Relaxed structures: F-43m AlAs(110) on I-42d CuGaS2(101)

4 cells of AlAs(110) on 3 of CuGaS2(101), with [1-11] along [1-3-1]; the film is strained by +3.5% and −0.7% in the plane and −1.1% along its normal. The learned potential PET-MAD placed the film on the substrate, for up to three pairs of terminations. DFT then relaxed up to 6 Å on each side of the interface, with the rest of the substrate held and the rest of the film rigid, and the same atoms of each slab alone.

The interface (36 Al, 36 As, 30 Cu, 30 Ga and 60 S atoms), relaxed in r2SCAN+rVV10:
192
Lattice="7.9583 5.8653 0 -7.9583 5.8653 0 0 0 53.76" pbc="T T F"
S -6.631 5.031 6.749
S -1.326 5.031 6.749
S 3.98 5.031 6.749
S 1.266 2.735 7.737
S -1.387 8.601 7.737
S 3.919 8.601 7.737
Ga -5.686 6.636 7.875
Ga -0.381 6.636 7.875
Ga 4.925 6.636 7.875
Ga -2.661 4.394 8.429
Ga 2.645 4.394 8.429
Ga -0.008 10.259 8.429
S -3.904 6.236 9.158
S 1.401 6.236 9.158
S 6.707 6.236 9.158
Cu 0.099 2.175 9.618
Cu -2.554 8.04 9.618
Cu 2.752 8.04 9.618
S -1.339 3.873 10.259
S 3.967 3.873 10.259
S 1.314 9.738 10.259
Cu -5.339 5.646 10.84
Cu -0.033 5.646 10.84
Cu 5.272 5.646 10.84
S 1.327 1.569 11.452
S -1.326 7.435 11.452
S 3.98 7.435 11.452
Ga -2.653 3.332 12.041
Ga 2.653 3.332 12.041
Ga 0 9.197 12.041
S -3.982 5.098 12.633
S 1.324 5.098 12.633
S 6.629 5.098 12.633
Ga 0 0.999 13.224
Ga -2.653 6.865 13.224
Ga 2.653 6.865 13.224
S -1.326 2.767 13.818
S -3.979 8.632 13.818
S 1.326 8.632 13.818
Cu -5.306 4.532 14.407
Cu 0 4.532 14.407
Cu 5.306 4.532 14.407
S -6.629 6.298 14.999
S -1.324 6.298 14.999
S 3.982 6.298 14.999
Cu -2.653 2.199 15.59
Cu 2.653 2.199 15.59
Cu 0 8.065 15.59
S -3.979 3.964 16.18
S 1.326 3.964 16.18
S -1.326 9.83 16.18
Ga -2.653 5.732 16.773
Ga 2.653 5.732 16.773
Ga 0 11.597 16.773
S -1.329 1.633 17.365
S -3.982 7.498 17.365
S 1.324 7.498 17.365
Ga 0 3.399 17.956
Ga -2.653 9.264 17.956
Ga 2.653 9.264 17.956
S -6.632 5.166 18.55
S -1.326 5.166 18.55
S 3.979 5.166 18.55
Cu -5.306 6.931 19.139
Cu 0 6.932 19.139
Cu 5.306 6.931 19.139
S 1.329 2.832 19.731
S -1.324 8.698 19.731
S 3.982 8.698 19.731
Cu -2.653 4.599 20.322
Cu 2.653 4.599 20.322
Cu 0 10.464 20.322
S -3.979 6.364 20.911
S 1.326 6.364 20.911
S 6.632 6.364 20.911
Ga 0 2.266 21.505
Ga -2.653 8.131 21.505
Ga 2.653 8.131 21.505
S -1.329 4.032 22.097
S 3.977 4.032 22.097
S 1.324 9.898 22.097
Ga -5.306 5.798 22.688
Ga 0 5.798 22.688
Ga 5.306 5.799 22.688
S 1.326 1.701 23.282
S -1.326 7.566 23.282
S 3.979 7.566 23.282
Cu -2.653 3.466 23.871
Cu 2.653 3.466 23.871
Cu 0 9.331 23.871
S 6.658 5.233 24.443
S -3.946 5.254 24.427
S 1.326 5.246 24.457
Cu -0.024 1.16 25.04
Cu 2.671 6.995 25.075
Cu -2.545 6.953 25.158
S -1.315 2.938 25.63
S -3.932 8.723 25.597
S 1.285 8.72 25.652
Ga -5.325 4.644 26.121
Ga 5.362 4.615 26.213
Ga 0.013 4.693 26.246
S -6.648 6.399 26.777
S 4.064 6.413 26.793
S -1.325 6.393 27.056
Ga 2.641 2.313 27.33
Ga -2.673 2.378 27.395
Ga 0.083 8.143 27.548
S -4.01 4.174 27.886
S 1.515 4.21 27.888
S -1.349 9.896 28.048
Cu 0.154 11.562 28.587
Cu 3.022 5.827 28.741
Cu -2.734 5.878 28.848
S -1.178 1.849 29.031
S -4.21 7.677 29.246
S 1.695 7.808 29.156
Cu -0.021 3.663 29.425
Cu 4.762 3.798 29.363
Cu 2.163 10.058 29.5
As 4.283 5.445 30.926
As -3.636 5.016 31.044
Al 6.383 6.699 31.032
As 0.56 11.246 30.965
Al -5.369 6.732 31.106
Al 2.12 6.673 31.116
As 0.28 5.137 31.164
Al -1.718 6.388 31.416
Al 4.327 3.915 32.904
As -1.616 8.317 32.902
Al 0.455 9.71 32.908
As -1.561 2.261 33.033
As 2.424 2.395 33.005
As 2.373 8.195 33.012
Al -3.53 3.697 33.067
Al 0.377 3.747 33.109
Al -1.592 6.78 34.938
As 0.421 11.122 34.947
As -3.559 5.268 34.973
As 0.387 5.293 35.015
As 4.381 5.272 34.966
Al -5.545 6.736 34.959
Al 2.386 6.724 34.988
Al 6.382 6.694 35.003
As -1.582 2.341 36.951
As 2.398 2.341 36.951
Al -3.571 3.804 36.951
Al 0.408 3.804 36.951
Al 4.387 3.804 36.951
As -1.582 8.206 36.951
As 2.398 8.206 36.951
Al 0.408 9.67 36.951
As -3.571 5.274 38.934
As 0.408 5.274 38.934
As 4.387 5.274 38.934
Al -5.561 6.737 38.933
Al -1.581 6.737 38.933
Al 2.398 6.737 38.933
Al 6.377 6.737 38.933
As 0.408 11.139 38.934
As -1.582 2.341 40.916
As 2.398 2.341 40.916
Al -3.571 3.804 40.916
Al 0.408 3.804 40.916
Al 4.387 3.804 40.916
As -1.582 8.206 40.916
As 2.398 8.206 40.916
Al 0.408 9.67 40.916
As -3.57 5.249 42.91
As 0.41 5.249 42.91
As 4.389 5.249 42.91
Al -5.558 6.724 42.878
Al -1.579 6.724 42.878
Al 2.401 6.724 42.878
Al 6.38 6.724 42.878
As 0.41 11.114 42.91
As -1.581 2.351 44.862
As 2.398 2.351 44.862
As -1.581 8.216 44.862
As 2.398 8.216 44.862
Al -3.57 3.816 44.959
Al 0.409 3.816 44.959
Al 4.389 3.816 44.959
Al 0.409 9.681 44.959
Al -5.564 6.306 46.361
Al -1.585 6.306 46.361
Al 2.394 6.306 46.361
Al 6.373 6.306 46.361
As -3.575 5.124 47.036
As 0.404 5.124 47.036
As 4.383 5.124 47.036
As 0.404 10.989 47.036

The strained slab of F-43m AlAs(110) alone (36 Al and 36 As atoms), relaxed in r2SCAN+rVV10:
72
Lattice="7.9583 5.8653 0 -7.9583 5.8653 0 0 0 30.24" pbc="T T F"
As -3.571 5.125 7.016
As 0.407 5.125 7.017
As 4.386 5.125 7.016
As 0.406 10.99 7.016
Al -5.561 6.306 7.692
Al -1.582 6.307 7.691
Al 2.397 6.307 7.691
Al 6.376 6.306 7.691
Al -3.567 3.816 9.094
Al 0.412 3.816 9.094
Al 4.391 3.816 9.094
Al 0.412 9.681 9.094
As -1.579 2.352 9.19
As 2.4 2.352 9.19
As -1.579 8.217 9.19
As 2.4 8.217 9.19
As -3.567 5.249 11.143
As 0.412 5.249 11.143
As 4.391 5.249 11.143
As 0.412 11.115 11.143
Al -5.555 6.726 11.175
Al -1.576 6.726 11.175
Al 2.403 6.726 11.175
Al 6.382 6.726 11.175
As -1.579 2.339 13.138
As 2.4 2.339 13.138
Al -3.568 3.803 13.138
Al 0.411 3.803 13.138
Al 4.39 3.803 13.138
As -1.579 8.205 13.138
As 2.4 8.205 13.138
Al 0.411 9.668 13.138
As -3.569 5.272 15.121
As 0.41 5.272 15.121
As 4.39 5.272 15.121
Al -5.558 6.735 15.121
Al -1.579 6.735 15.121
Al 2.4 6.735 15.121
Al 6.379 6.735 15.121
As 0.411 11.137 15.121
As -1.579 2.339 17.103
As 2.4 2.339 17.103
Al -3.568 3.803 17.103
Al 0.411 3.803 17.103
Al 4.39 3.803 17.103
As -1.579 8.205 17.103
As 2.4 8.205 17.103
Al 0.411 9.668 17.103
As -3.567 5.247 19.097
As 0.412 5.247 19.097
As 4.391 5.247 19.097
Al -5.555 6.722 19.065
Al -1.576 6.722 19.065
Al 2.403 6.722 19.065
Al 6.382 6.722 19.065
As 0.412 11.113 19.097
As -1.579 2.349 21.049
As 2.4 2.349 21.049
As -1.579 8.214 21.049
As 2.4 8.214 21.049
Al -3.567 3.815 21.147
Al 0.412 3.814 21.147
Al 4.391 3.814 21.147
Al 0.412 9.68 21.147
Al -5.561 6.304 22.549
Al -1.582 6.304 22.549
Al 2.397 6.304 22.549
Al 6.376 6.304 22.549
As -3.573 5.122 23.224
As 0.407 5.122 23.224
As 4.386 5.122 23.224
As 0.407 10.988 23.224

The interface (36 Al, 36 As, 30 Cu, 30 Ga and 60 S atoms), relaxed in r2SCAN+rVV10:
192
Lattice="7.9583 5.8653 0 -7.9583 5.8653 0 0 0 53.76" pbc="T T F"
S -1.647 1.563 6.758
S -4.299 7.428 6.758
S 1.006 7.428 6.758
Cu -0.073 0.267 7.312
Cu -2.726 6.132 7.312
Cu 2.58 6.132 7.312
Cu -0.305 2.854 7.965
Cu -2.958 8.719 7.965
Cu 2.348 8.719 7.965
S -6.537 4.95 8.264
S -1.231 4.95 8.264
S 4.074 4.95 8.264
Ga -5.22 6.821 8.715
Ga 0.085 6.821 8.715
Ga 5.391 6.821 8.715
S 1.361 2.685 9.421
S -1.292 8.55 9.421
S 4.013 8.55 9.421
Ga -2.66 4.486 10.01
Ga 2.645 4.486 10.01
Ga -0.008 10.351 10.01
S -3.987 6.245 10.595
S 1.318 6.245 10.595
S 6.624 6.245 10.595
Cu 0.001 2.138 11.172
Cu -2.652 8.004 11.172
Cu 2.654 8.004 11.172
S -1.324 3.899 11.771
S 3.982 3.899 11.771
S 1.329 9.764 11.771
Cu -5.306 5.665 12.363
Cu 0 5.665 12.363
Cu 5.306 5.665 12.363
S 1.326 1.565 12.952
S -1.326 7.43 12.952
S 3.979 7.43 12.952
Ga -2.653 3.332 13.546
Ga 2.653 3.332 13.546
Ga 0 9.197 13.546
S -3.982 5.098 14.137
S 1.324 5.098 14.137
S 6.629 5.098 14.137
Ga 0 0.999 14.729
Ga -2.653 6.865 14.729
Ga 2.653 6.865 14.729
S -1.326 2.767 15.322
S -3.979 8.632 15.322
S 1.326 8.632 15.322
Cu -5.306 4.532 15.912
Cu 0 4.532 15.912
Cu 5.306 4.532 15.912
S -6.629 6.298 16.503
S -1.324 6.298 16.503
S 3.982 6.298 16.503
Cu -2.653 2.199 17.095
Cu 2.653 2.199 17.095
Cu 0 8.065 17.095
S -3.979 3.964 17.684
S 1.326 3.964 17.684
S -1.326 9.83 17.684
Ga -2.653 5.732 18.278
Ga 2.653 5.732 18.278
Ga 0 11.597 18.278
S -1.329 1.633 18.869
S -3.982 7.498 18.869
S 1.324 7.498 18.869
Ga 0 3.399 19.461
Ga -2.653 9.264 19.461
Ga 2.653 9.264 19.461
S -6.632 5.166 20.054
S -1.326 5.166 20.054
S 3.979 5.166 20.054
Cu -5.306 6.931 20.644
Cu 0 6.932 20.644
Cu 5.306 6.931 20.644
S 1.329 2.832 21.235
S -1.324 8.698 21.235
S 3.982 8.698 21.235
Cu -2.653 4.599 21.827
Cu 2.653 4.599 21.827
Cu 0 10.464 21.827
S -3.979 6.364 22.416
S 1.326 6.364 22.416
S 6.632 6.364 22.416
Ga 0 2.266 23.01
Ga -2.653 8.131 23.01
Ga 2.653 8.131 23.01
S -1.329 4.032 23.601
S 3.977 4.032 23.601
S 1.324 9.898 23.601
Ga -5.295 5.804 24.194
Ga -0.008 5.798 24.186
Ga 5.287 5.806 24.165
S 1.335 1.723 24.761
S -1.342 7.548 24.823
S 4 7.585 24.787
Cu -0.062 9.36 25.338
Cu -2.553 3.424 25.439
Cu 2.767 3.392 25.453
S -3.884 5.232 25.905
S 1.363 5.169 25.904
S 6.592 5.267 25.942
Cu -0.136 1.237 26.45
Cu 2.609 6.974 26.483
Cu -2.613 7 26.681
S 1.339 8.787 27.039
S -1.339 2.968 27.343
S -3.962 8.714 27.29
Ga -5.358 4.774 27.561
Ga 5.245 4.692 27.694
Ga 0.183 4.683 27.773
S -6.622 6.505 28.047
S 3.878 6.467 28.286
S -1.138 6.423 28.447
Ga 0.224 8.35 28.952
Ga -2.772 2.425 29.088
Ga 2.651 2.162 29.231
S -4.222 4.227 29.45
S -1.26 10.083 29.417
S 1.567 4.246 29.545
Al 3.007 5.905 30.581
Al -1.058 6.189 30.905
As -3.154 7.448 30.966
As 1.092 7.439 31.007
Al 7.192 5.754 31.077
As 1.294 1.182 31.197
As 5.197 7.163 31.197
Al -4.692 5.633 31.308
As -0.866 4.43 32.768
As 3.073 4.507 32.797
Al 1.166 2.936 32.914
Al -2.974 8.832 32.961
As -0.886 10.185 33.046
Al -2.747 2.873 33.071
Al 1.111 8.787 33.062
As -4.78 4.205 33.202
As 1.119 1.491 34.942
Al -0.889 5.818 34.883
Al 3.11 5.83 34.898
As -2.861 7.33 34.932
Al 7.125 5.843 34.974
Al -4.846 5.884 34.996
As 1.107 7.262 34.972
As 5.132 7.261 35.008
Al -2.857 2.913 36.931
Al 1.123 2.913 36.931
As -4.846 4.376 36.931
As -0.867 4.376 36.931
As 3.112 4.376 36.931
Al -2.857 8.778 36.931
Al 1.123 8.778 36.931
As -0.867 10.242 36.931
As 1.122 1.444 38.914
Al -4.846 5.845 38.913
Al -0.867 5.845 38.913
Al 3.112 5.845 38.913
Al 7.091 5.845 38.913
As -2.857 7.309 38.914
As 1.122 7.309 38.914
As 5.101 7.309 38.914
Al -2.857 2.913 40.896
Al 1.123 2.913 40.896
As -4.846 4.376 40.896
As -0.867 4.376 40.896
As 3.112 4.376 40.896
Al -2.857 8.778 40.896
Al 1.123 8.778 40.896
As -0.867 10.242 40.896
As 1.124 1.468 42.89
Al -4.843 5.858 42.858
Al -0.864 5.858 42.858
Al 3.115 5.858 42.858
Al 7.094 5.858 42.858
As -2.855 7.334 42.89
As 1.124 7.333 42.89
As 5.103 7.333 42.89
As -4.846 4.366 44.842
As -0.867 4.366 44.842
As 3.112 4.366 44.842
As -0.867 10.232 44.842
Al -2.855 2.901 44.94
Al 1.124 2.901 44.94
Al -2.855 8.766 44.94
Al 1.124 8.766 44.94
Al -4.85 6.276 46.342
Al -0.871 6.276 46.342
Al 3.109 6.276 46.342
Al 7.088 6.276 46.342
As 1.119 1.593 47.017
As -2.861 7.458 47.017
As 1.119 7.458 47.017
As 5.098 7.458 47.017
